Relaxed structures from a DFT study of interstitial C in Ta2O5 (C2/c)

They can include metastable forms and reference structures, such as a clean host or a free molecule. Learned potentials proposed many of the starting structures, and made any amorphous part.

A periodic cell (CO50Ta20), relaxed in DD-RSH-CAM:
71
Lattice="6.4114 -7.3006 0.0282 -7.7548 -2.4335 5.341 -5.068 -7.3006 -5.3974" pbc="T T T"
Ta -0.795 -13.376 -4.085
Ta -3.589 -10.871 -3.975
O -5.541 -6.816 -3.82
Ta -3.675 -6.239 -3.814
O -1.774 -10.002 -3.389
O -1.837 -14.899 -3.344
O 2.129 -11.922 -2.781
O -4.269 -9.392 -2.825
O -0.827 -12.354 -2.565
O -7.239 -9.937 -2.606
O -0.783 -7.535 -2.557
O -3.226 -11.664 -2.048
O 3.12 -9.395 -2.006
O -3.268 -6.963 -1.947
Ta -7.874 -8.459 -1.466
Ta -4.285 -13.155 -1.427
O -6.103 -12.695 -1.36
Ta -1.403 -10.887 -1.404
Ta -1.416 -6.044 -1.42
O 0.38 -10.236 -1.325
O -6.093 -7.839 -1.301
O 0.354 -5.39 -1.299
Ta 2.135 -10.951 -1.24
Ta -4.313 -8.51 -1.23
Ta 2.129 -6.058 -1.213
O -2.503 -14.215 -0.726
O -8.87 -11.801 -0.722
O -2.459 -9.363 -0.66
O -2.444 -4.513 -0.656
O 3.957 -6.949 -0.631
O -5.675 -15.592 -0.345
C -4.842 -14.743 -0.092
O -4.952 -9.995 -0.139
O 1.469 -7.54 -0.093
O -4.939 -5.117 -0.133
O 1.473 -2.662 -0.141
O -7.925 -14.318 0.096
O -1.47 -11.882 0.101
O -7.921 -9.427 0.082
O -1.469 -7.015 0.138
O -1.484 -2.174 0.106
O -3.963 -12.446 0.626
O -10.366 -10.07 0.648
O -3.975 -7.621 0.683
O 2.414 -5.155 0.699
O -3.965 -2.745 0.673
Ta -8.516 -10.918 1.226
Ta -8.606 -6.106 1.203
O -6.74 -11.586 1.312
Ta -2.124 -8.493 1.253
O -6.782 -6.705 1.301
Ta -2.115 -3.647 1.27
Ta -4.961 -10.934 1.435
O -0.344 -9.157 1.36
Ta 1.443 -8.52 1.442
Ta -5.002 -6.087 1.411
O -0.314 -4.255 1.419
O -3.148 -10.034 2.01
O -9.504 -7.637 2.047
O -3.123 -5.173 2.007
O -5.588 -4.588 2.536
O -5.619 -9.455 2.575
O 0.765 -6.984 2.565
O -8.613 -5.121 2.728
O -2.163 -7.525 2.799
O -4.642 -6.939 3.348
O -4.662 -2.054 3.352
Ta -2.819 -10.947 3.927
Ta -2.833 -6.064 3.936
O -1.022 -10.394 3.957
Ta -5.621 -3.623 4.075

A periodic cell (CO50Ta20, charge -1, net moment 1 μB), relaxed in DD-RSH-CAM:
71
Lattice="6.4114 -7.3006 0.0282 -7.7548 -2.4335 5.341 -5.068 -7.3006 -5.3974" pbc="T T T"
Ta -0.818 -13.375 -4.15
C -5.215 -6.951 -4.059
Ta -3.619 -10.937 -3.936
O -6.143 -7.732 -3.883
Ta -3.529 -5.996 -3.941
O -1.764 -10.053 -3.374
O -1.995 -14.878 -3.277
O 2.191 -11.857 -2.763
O -4.241 -9.479 -2.774
O -7.216 -9.934 -2.657
O -0.766 -12.442 -2.576
O -0.756 -7.539 -2.587
O -3.252 -11.831 -2.045
O 3.122 -9.372 -2.02
O -3.208 -6.955 -1.983
Ta -1.435 -10.933 -1.468
Ta -7.847 -8.473 -1.49
O -6.088 -12.645 -1.378
O 0.344 -10.266 -1.362
Ta -1.425 -6.069 -1.429
Ta -4.331 -13.363 -1.286
Ta -4.266 -8.461 -1.254
O -6.057 -7.835 -1.312
Ta 2.127 -6.067 -1.256
O 0.359 -5.397 -1.321
Ta 2.126 -10.902 -1.223
O -2.444 -14.246 -0.678
O -8.867 -11.829 -0.723
O -2.429 -9.385 -0.681
O 3.945 -6.962 -0.672
O -2.462 -4.559 -0.674
O -4.935 -14.793 -0.179
O -4.907 -9.956 -0.129
O 1.465 -7.544 -0.106
O -4.946 -5.088 -0.121
O 1.463 -2.65 -0.069
O -7.843 -9.466 0.039
O -1.485 -2.288 -0.028
O -7.868 -14.323 0.057
O -1.442 -11.888 0.081
O -1.425 -7.035 0.121
O -10.259 -10.052 0.596
O -3.943 -12.469 0.653
O -3.938 -7.599 0.656
O 2.46 -5.163 0.665
O -3.955 -2.736 0.655
Ta -8.53 -10.925 1.198
Ta -2.1 -8.512 1.241
Ta -8.503 -6.072 1.176
Ta -2.116 -3.655 1.228
O -6.732 -11.595 1.274
O -6.726 -6.721 1.31
Ta -4.965 -10.948 1.395
O -0.349 -9.189 1.371
Ta -4.954 -6.056 1.425
O -0.331 -4.291 1.362
Ta 1.443 -8.486 1.46
O -3.128 -10.04 1.998
O -9.426 -7.601 2.001
O -3.122 -5.175 1.985
O -5.618 -9.465 2.543
O 0.673 -7.018 2.569
O -5.599 -4.605 2.586
O -8.53 -5.067 2.702
O -2.144 -7.529 2.78
O -4.622 -6.959 3.333
O -4.642 -2.092 3.355
Ta -2.791 -10.938 3.878
Ta -2.783 -6.059 3.931
O -1.017 -10.28 4.046
Ta -5.629 -3.604 4.127

A periodic cell (CO50Ta20, charge -2), relaxed in DD-RSH-CAM:
71
Lattice="6.4114 -7.3006 0.0282 -7.7548 -2.4335 5.341 -5.068 -7.3006 -5.3974" pbc="T T T"
C 0.992 -14.313 -4.869
Ta -0.735 -13.411 -4.206
Ta -3.613 -10.96 -3.95
Ta -3.778 -6.211 -3.975
O -1.807 -14.939 -3.378
O -1.79 -10.038 -3.38
O -5.541 -7.143 -3.442
O 2.087 -11.957 -2.81
O -4.281 -9.52 -2.771
O -0.758 -12.379 -2.614
O -7.192 -9.961 -2.629
O -0.787 -7.541 -2.596
O -3.268 -11.842 -2.038
O 3.097 -9.391 -1.979
O -3.284 -6.999 -2.03
Ta -1.426 -11.015 -1.472
Ta -7.852 -8.472 -1.459
Ta -1.491 -6.067 -1.482
O -6.062 -12.689 -1.377
O 0.347 -10.293 -1.35
Ta 2.13 -10.933 -1.288
Ta 2.07 -6.015 -1.259
O 0.283 -5.382 -1.34
Ta -4.291 -13.415 -1.218
Ta -4.282 -8.537 -1.239
O -6.079 -7.909 -1.165
O -2.418 -14.253 -0.687
O -8.827 -11.819 -0.723
O -2.452 -9.403 -0.667
O 3.811 -6.923 -0.704
O -2.484 -4.536 -0.701
O -4.908 -14.799 -0.11
O -4.889 -10.012 -0.079
O 1.429 -7.511 -0.099
O -4.941 -5.119 -0.139
O 1.462 -2.641 -0.086
O -7.916 -14.265 0.065
O -1.468 -11.907 0.112
O -7.903 -9.49 0.058
O -1.495 -7.027 0.083
O -1.476 -2.22 0.079
O -10.347 -10.069 0.625
O -3.934 -12.475 0.695
O -3.942 -7.632 0.666
O 2.435 -5.172 0.664
O -3.963 -2.754 0.65
Ta -8.511 -10.958 1.21
Ta -2.099 -8.532 1.22
Ta -2.122 -3.641 1.233
O -6.723 -11.594 1.338
O -0.321 -9.145 1.292
Ta -8.564 -6.033 1.323
O -0.331 -4.295 1.329
Ta 1.473 -8.489 1.431
O -6.754 -6.696 1.365
Ta -4.97 -6.091 1.394
Ta -4.93 -10.939 1.499
O -9.518 -7.595 1.99
O -3.095 -5.201 1.977
O -3.122 -10.016 2.074
O -5.664 -9.438 2.546
O 0.793 -7.054 2.606
O -5.506 -4.632 2.559
O -2.118 -7.55 2.781
O -8.566 -5.048 2.825
O -4.626 -6.967 3.331
O -4.599 -2.092 3.338
O -0.851 -10.278 3.682
Ta -2.758 -6.059 3.896
Ta -2.644 -10.733 4.099
Ta -5.568 -3.631 4.086

A periodic cell (CO50Ta20, charge +3, net moment 1 μB), relaxed in DD-RSH-CAM:
71
Lattice="6.4114 -7.3006 0.0282 -7.7548 -2.4335 5.341 -5.068 -7.3006 -5.3974" pbc="T T T"
Ta -0.814 -13.374 -4.115
Ta -3.702 -10.973 -3.966
O -5.44 -6.716 -4.029
Ta -3.628 -6.169 -3.941
O -1.862 -10.066 -3.386
O -1.836 -14.902 -3.347
O -4.305 -9.481 -2.815
O 2.167 -11.917 -2.747
O -0.757 -12.325 -2.591
O -7.238 -9.937 -2.523
O -0.419 -7.938 -2.138
O -3.148 -7.015 -2.068
O -3.31 -11.82 -1.995
O 3.099 -9.378 -2.009
Ta -1.654 -11.016 -1.458
Ta -7.802 -8.452 -1.371
Ta -1.481 -5.994 -1.387
O -6.092 -12.69 -1.326
O 0.333 -9.849 -1.333
Ta -4.292 -8.526 -1.257
C 0.337 -8.54 -1.321
O -6.057 -7.784 -1.325
Ta 2.176 -5.949 -1.323
O 0.322 -5.455 -1.349
Ta -4.351 -13.44 -1.196
Ta 2.231 -10.959 -1.232
O -8.94 -11.824 -0.762
O -2.479 -14.256 -0.665
O -2.455 -9.377 -0.667
O -2.476 -4.487 -0.677
O 3.791 -6.992 -0.617
O 1.081 -7.933 -0.507
O -4.933 -9.968 -0.16
O -5.056 -4.993 -0.172
O -4.966 -14.883 -0.115
O 1.387 -2.755 -0.149
O -7.995 -14.356 0.034
O -1.477 -11.886 0.104
O -7.914 -9.458 0.135
O -1.506 -6.991 0.126
O -1.515 -2.154 0.124
O -3.946 -12.507 0.649
O -10.447 -10.093 0.601
O -3.974 -7.559 0.635
O 2.34 -5.271 0.686
O -3.971 -2.715 0.693
Ta -8.55 -11.091 1.094
Ta -8.561 -6.088 1.242
O -6.695 -11.614 1.313
Ta -2.174 -8.499 1.264
O -6.765 -6.705 1.296
Ta -2.157 -3.572 1.33
Ta -4.973 -10.939 1.4
O -0.357 -9.12 1.384
Ta -5.007 -6.014 1.368
O -0.402 -4.304 1.373
Ta 1.428 -8.611 1.679
O -3.126 -10.029 2.023
O -9.499 -7.705 1.996
O -3.169 -5.142 1.998
O -5.598 -9.435 2.533
O -5.669 -4.575 2.531
O 0.784 -6.991 2.562
O -2.191 -7.512 2.799
O -8.61 -5.122 2.786
O -4.688 -6.91 3.287
O -4.707 -2.096 3.339
Ta -2.836 -10.932 3.936
Ta -2.779 -6.038 3.912
O -1.073 -10.262 4.045
Ta -5.744 -3.705 4.135

A periodic cell (CO50Ta20, charge -1, net moment 1 μB), relaxed in HSE06:
71
Lattice="6.4114 -7.3006 0.0282 -7.7548 -2.4335 5.341 -5.068 -7.3006 -5.3974" pbc="T T T"
O -4.668 -7.759 -4.227
Ta -0.865 -13.293 -4.131
C -5.593 -6.95 -4.048
Ta -3.641 -10.941 -3.939
Ta -3.593 -6.092 -3.935
O -1.795 -10.036 -3.374
O -1.89 -14.9 -3.343
O 2.115 -11.888 -2.778
O -4.289 -9.593 -2.676
O -7.184 -9.949 -2.639
O -0.767 -7.538 -2.583
O -0.776 -12.369 -2.511
O -3.277 -11.864 -2.016
O 3.115 -9.373 -1.993
O -3.265 -6.969 -2.01
Ta -7.84 -8.479 -1.484
O -6.075 -12.669 -1.364
Ta -1.427 -10.925 -1.432
O -6.054 -7.796 -1.385
Ta -1.449 -6.065 -1.431
O 0.313 -5.361 -1.36
Ta -4.307 -13.38 -1.268
O 0.331 -10.202 -1.322
Ta 2.095 -6.052 -1.269
Ta 2.099 -10.917 -1.249
Ta -4.288 -8.496 -1.214
O -2.463 -14.263 -0.669
O -8.851 -11.81 -0.748
O -2.451 -9.369 -0.659
O 3.892 -6.931 -0.712
O -2.473 -4.524 -0.693
O -4.975 -14.899 -0.152
O -4.959 -9.974 -0.102
O 1.426 -7.546 -0.13
O -4.973 -5.106 -0.138
O 1.464 -2.64 -0.076
O -7.75 -9.471 0.048
O -7.922 -14.27 0.078
O -1.469 -11.873 0.139
O -1.454 -7.019 0.131
O -1.482 -2.166 0.077
O -10.154 -10.015 0.535
O -3.968 -12.512 0.67
O -3.96 -7.615 0.683
O 2.341 -5.186 0.668
O -3.967 -2.752 0.66
Ta -8.521 -10.936 1.199
Ta -8.54 -6.075 1.227
Ta -2.13 -3.643 1.224
O -6.738 -11.665 1.301
Ta -2.102 -8.524 1.253
O -6.755 -6.757 1.317
O -0.354 -4.316 1.32
Ta -4.985 -10.972 1.427
O -0.341 -9.198 1.356
Ta 1.457 -8.494 1.436
Ta -4.986 -6.066 1.422
O -3.144 -10.05 1.995
O -9.551 -7.609 1.988
O -3.13 -5.186 1.983
O -5.671 -9.467 2.528
O 0.715 -7.036 2.578
O -5.615 -4.598 2.563
O -2.134 -7.548 2.806
O -8.563 -5.094 2.77
O -4.641 -6.951 3.339
O -4.616 -2.084 3.337
Ta -2.807 -10.885 3.921
Ta -2.787 -6.039 3.911
O -1.014 -10.237 3.955
Ta -5.635 -3.591 4.113

A periodic cell (CO50Ta20, charge +3, atomic moments summing to 0.8 μB), relaxed in r2SCAN:
71
Lattice="6.4114 -7.3006 0.0282 -7.7548 -2.4335 5.341 -5.068 -7.3006 -5.3974" pbc="T T T"
Ta -0.806 -13.379 -4.095
Ta -3.704 -10.984 -3.971
O -5.442 -6.787 -4.029
Ta -3.639 -6.171 -3.953
O -1.846 -10.077 -3.402
O -1.828 -14.918 -3.337
O -4.329 -9.472 -2.852
O 2.149 -11.902 -2.801
O -0.702 -12.341 -2.546
O -7.215 -9.962 -2.485
O -0.438 -7.907 -2.158
O -3.159 -7.006 -2.057
O -3.304 -11.814 -1.984
O 3.08 -9.365 -1.991
Ta -1.628 -11.012 -1.451
Ta -7.798 -8.443 -1.368
Ta -1.483 -5.991 -1.385
O 0.319 -5.404 -1.35
O -6.08 -12.617 -1.334
O 0.328 -9.838 -1.334
Ta -4.3 -8.515 -1.271
C 0.329 -8.519 -1.323
O -6.057 -7.729 -1.324
Ta 2.169 -5.941 -1.317
Ta -4.355 -13.43 -1.217
Ta 2.211 -10.965 -1.245
O -8.932 -11.789 -0.78
O -2.483 -14.239 -0.68
O -2.452 -9.365 -0.682
O -2.483 -4.474 -0.684
O 3.79 -6.99 -0.621
O 1.08 -7.899 -0.493
O -5.001 -14.91 -0.168
O -4.969 -9.989 -0.192
O -5.096 -5.014 -0.204
O 1.369 -2.761 -0.178
O -7.956 -14.347 0.071
O -1.468 -11.867 0.147
O -7.892 -9.432 0.193
O -1.489 -6.978 0.158
O -1.48 -2.139 0.17
O -10.421 -10.108 0.624
O -3.951 -12.526 0.669
O -3.97 -7.584 0.653
O 2.349 -5.285 0.703
O -3.973 -2.722 0.687
Ta -8.534 -11.11 1.06
O -6.729 -11.673 1.327
Ta -2.162 -8.511 1.268
O -6.766 -6.764 1.304
Ta -8.561 -6.103 1.253
Ta -2.148 -3.589 1.34
Ta -4.976 -10.949 1.397
O -0.346 -9.175 1.361
Ta -5.012 -6.031 1.355
O -0.4 -4.367 1.361
Ta 1.431 -8.606 1.671
O -3.135 -10.059 2.001
O -9.505 -7.72 1.979
O -3.175 -5.161 1.988
O -5.62 -9.417 2.508
O 0.759 -6.966 2.506
O -5.698 -4.562 2.505
O -2.151 -7.53 2.83
O -8.589 -5.143 2.83
O -4.676 -6.884 3.31
O -4.697 -2.08 3.365
Ta -2.756 -6.035 3.919
Ta -2.837 -10.93 3.953
O -1.084 -10.184 4.044
Ta -5.766 -3.681 4.123

A periodic cell (CO50Ta20, charge +3, atomic moments summing to 0.7 μB), relaxed in r2SCAN:
71
Lattice="6.4114 -7.3006 0.0282 -7.7548 -2.4335 5.341 -5.068 -7.3006 -5.3974" pbc="T T T"
Ta -0.824 -13.435 -4.128
O -5.443 -6.843 -4.072
Ta -3.7 -6.132 -3.977
Ta -3.673 -11.019 -3.935
O -1.813 -14.975 -3.359
O -1.802 -10.063 -3.369
O -4.302 -9.464 -2.855
O 2.185 -11.935 -2.795
O -0.8 -12.468 -2.561
O -7.193 -9.983 -2.481
O -0.485 -7.742 -2.225
O -3.167 -6.962 -2.051
O -3.29 -11.83 -2.024
O 3.116 -9.387 -2.004
Ta -1.509 -5.793 -1.586
Ta -1.476 -10.966 -1.48
O 0.311 -10.267 -1.425
Ta -7.779 -8.458 -1.382
O 0.319 -5.342 -1.372
Ta -4.304 -13.395 -1.258
O -6.064 -12.645 -1.319
Ta 2.063 -10.89 -1.253
Ta -4.242 -8.504 -1.292
O -6.031 -7.76 -1.317
Ta 2.152 -6.001 -1.311
C -0.198 -7.876 -0.878
O -2.446 -14.233 -0.689
O -2.47 -9.417 -0.694
O -8.833 -11.813 -0.623
O 3.804 -7.032 -0.649
O -2.442 -4.49 -0.632
O 1.059 -7.736 -0.393
O -4.966 -14.901 -0.183
O -4.95 -9.962 -0.152
O -4.952 -5.101 -0.168
O -1.166 -7.222 -0.138
O 1.437 -2.757 -0.133
O -7.893 -14.395 0.068
O -1.409 -11.847 0.161
O -7.868 -9.414 0.205
O -1.45 -2.151 0.191
O -3.815 -7.565 0.639
O -3.943 -12.507 0.657
O -10.358 -10.098 0.679
O 2.387 -5.29 0.687
O -3.962 -2.744 0.658
Ta -8.525 -10.99 1.202
Ta -8.467 -6.025 1.177
O -6.76 -11.682 1.297
Ta -2.166 -8.599 1.277
O -6.718 -6.784 1.306
Ta -2.131 -3.613 1.336
Ta -4.991 -10.974 1.385
O -0.333 -9.234 1.37
Ta -4.95 -6.055 1.397
O -0.376 -4.38 1.37
Ta 1.43 -8.614 1.628
O -9.469 -7.684 1.917
O -3.114 -10.084 2.011
O -3.133 -5.172 2.03
O -5.611 -9.441 2.49
O 0.765 -6.994 2.508
O -5.624 -4.6 2.555
O -2.087 -7.522 2.769
O -8.557 -5.176 2.826
O -4.618 -6.944 3.334
O -4.67 -2.097 3.357
Ta -2.745 -6.06 3.944
Ta -2.814 -10.988 3.965
O -1.039 -10.246 4.048
Ta -5.705 -3.688 4.159

A periodic cell (CO50Ta20, charge -1, atomic moments summing to 0.7 μB), relaxed in r2SCAN:
71
Lattice="6.4114 -7.3006 0.0282 -7.7548 -2.4335 5.341 -5.068 -7.3006 -5.3974" pbc="T T T"
Ta -0.759 -13.392 -4.124
O -5.406 -6.832 -4.06
Ta -3.643 -10.993 -3.946
Ta -3.628 -6.135 -3.943
O -1.798 -14.91 -3.387
O -1.799 -10.093 -3.368
O 2.119 -11.913 -2.828
O -4.309 -9.513 -2.804
O -7.172 -9.872 -2.742
O -0.702 -12.439 -2.557
O -0.78 -7.578 -2.574
O -3.18 -11.867 -2.046
O 3.146 -9.41 -1.989
O -3.279 -6.974 -2.005
Ta -7.834 -8.523 -1.483
C -5.884 -12.514 -1.38
Ta -1.453 -10.97 -1.428
O 0.339 -10.239 -1.354
Ta -1.421 -6.099 -1.446
Ta -4.2 -13.479 -1.273
Ta 2.098 -10.939 -1.26
Ta -4.285 -8.52 -1.255
O -6.057 -7.819 -1.347
Ta 2.125 -6.087 -1.262
O 0.343 -5.377 -1.346
O -6.813 -11.684 -1.195
O -2.338 -14.271 -0.671
O -2.444 -9.408 -0.693
O 3.966 -6.947 -0.676
O -2.452 -4.544 -0.721
O -9.086 -11.887 -0.624
O -4.91 -14.943 -0.155
O 1.457 -7.603 -0.162
O -4.969 -5.154 -0.18
O -4.941 -10.009 -0.124
O 1.319 -2.702 -0.096
O -7.838 -14.297 0.116
O -7.862 -9.524 0.064
O -1.424 -7.054 0.13
O -1.439 -2.185 0.091
O -1.412 -11.915 0.153
O -3.959 -2.806 0.637
O -3.891 -12.547 0.717
O -10.382 -10.103 0.67
O -3.935 -7.65 0.671
O 2.464 -5.211 0.673
Ta -8.526 -11.019 1.203
Ta -8.501 -6.123 1.248
Ta -2.118 -3.677 1.185
O -0.331 -9.297 1.325
Ta -2.096 -8.554 1.255
O -6.722 -6.842 1.333
O -6.74 -11.7 1.389
Ta -4.95 -11.024 1.416
Ta 1.425 -8.55 1.423
Ta -4.965 -6.107 1.398
O -0.357 -4.404 1.36
O -3.117 -10.103 1.986
O -9.527 -7.66 1.967
O -3.148 -5.203 1.98
O -5.619 -9.501 2.522
O 0.763 -7.088 2.491
O -5.658 -4.622 2.535
O -2.106 -7.586 2.8
O -8.484 -5.139 2.803
O -4.615 -6.984 3.328
O -4.614 -2.123 3.351
Ta -2.767 -10.922 3.918
Ta -2.816 -6.068 3.914
O -1.017 -10.2 4.04
Ta -5.653 -3.659 4.11
